Relaxed structures: P63/mmc NbSe2(0001) on P4/mmm MnPd(110)

4 cells of NbSe2(0001) on 3 of MnPd(110), with [11-20] along [001]; the film is strained by +3.8% and +0.4% in the plane and −1.2% along its normal. The learned potential PET-MAD placed the film on the substrate, for up to three pairs of terminations. DFT then relaxed up to 6 Å on each side of the interface, with the rest of the substrate held and the rest of the film rigid, and the same atoms of each slab alone.

The interface (18 Mn, 8 Nb, 18 Pd and 16 Se atoms), relaxed in r2SCAN+rVV10:
60
Lattice="3.5995 0 0 0 12.0559 0 0 0 35.84" pbc="T T F"
Pd 1.8 0 7.051
Mn 0 2.009 7.051
Pd 1.8 4.019 7.051
Mn 0 6.028 7.051
Pd 1.8 8.037 7.051
Mn 0 10.047 7.051
Mn 0 0 9.06
Pd 1.8 2.009 9.06
Mn 0 4.019 9.06
Pd 1.8 6.028 9.06
Mn 0 8.037 9.06
Pd 1.8 10.047 9.06
Pd 1.8 0 11.07
Mn 0 2.009 11.07
Pd 1.8 4.019 11.07
Mn 0 6.028 11.07
Pd 1.8 8.037 11.07
Mn 0 10.047 11.07
Mn 0 -0.001 13.112
Pd 1.799 2.002 13.073
Mn 0 4.019 13.082
Pd 1.8 6.037 13.063
Mn 0 8.046 13.089
Pd 1.8 10.053 13.08
Pd 1.8 0.007 15.128
Mn 3.598 2.011 15.119
Pd 1.799 4.026 15.063
Mn 0.001 6.031 15.085
Pd 1.801 8.043 15.094
Mn 0.001 10.056 15.123
Pd 1.795 2.043 17.036
Pd 1.801 6.017 17.036
Mn 0.002 8.021 17.143
Pd 1.801 10.039 17.054
Mn 3.597 4.045 17.162
Mn 0.002 0.019 17.33
Se 0.037 2.342 19.285
Se 1.827 11.271 19.359
Se 1.83 5.428 19.49
Se 0.028 8.332 19.624
Nb 0.029 0.301 20.982
Nb 1.833 3.325 21.024
Nb 0.03 6.289 21.209
Nb 1.829 9.4 21.192
Se 0.032 2.32 22.593
Se 1.829 11.472 22.669
Se 1.83 5.27 22.762
Se 0.03 8.369 22.798
Se 1.83 1.42 25.743
Se 0.03 4.434 25.743
Se 1.83 7.448 25.743
Se 0.03 10.462 25.743
Nb 0.03 0.43 27.363
Nb 1.83 3.445 27.363
Nb 0.03 6.458 27.363
Nb 1.83 9.473 27.363
Se 1.828 1.421 29.004
Se 0.029 4.435 29.004
Se 1.828 7.449 29.004
Se 0.029 10.463 29.004

The strained slab of P63/mmc NbSe2(0001) alone (8 Nb and 16 Se atoms), relaxed in r2SCAN+rVV10:
24
Lattice="3.5995 0 0 0 12.0559 0 0 0 23.04" pbc="T T F"
Se 0.017 2.728 6.74
Se 1.816 5.742 6.74
Se 0.016 8.755 6.74
Se 1.816 11.769 6.741
Nb 0.015 0.705 8.39
Nb 1.815 3.72 8.389
Nb 0.016 6.732 8.389
Nb 1.815 9.745 8.389
Se 0.016 2.727 10.018
Se 1.816 5.741 10.019
Se 0.016 8.755 10.018
Se 1.816 11.768 10.018
Se 1.834 1.734 12.977
Se 0.034 4.748 12.977
Se 1.834 7.762 12.977
Se 0.034 10.776 12.977
Nb 0.034 0.745 14.597
Nb 1.834 3.759 14.597
Nb 0.034 6.773 14.597
Nb 1.834 9.787 14.597
Se 1.833 1.735 16.238
Se 0.033 4.749 16.238
Se 1.833 7.763 16.238
Se 0.033 10.777 16.238
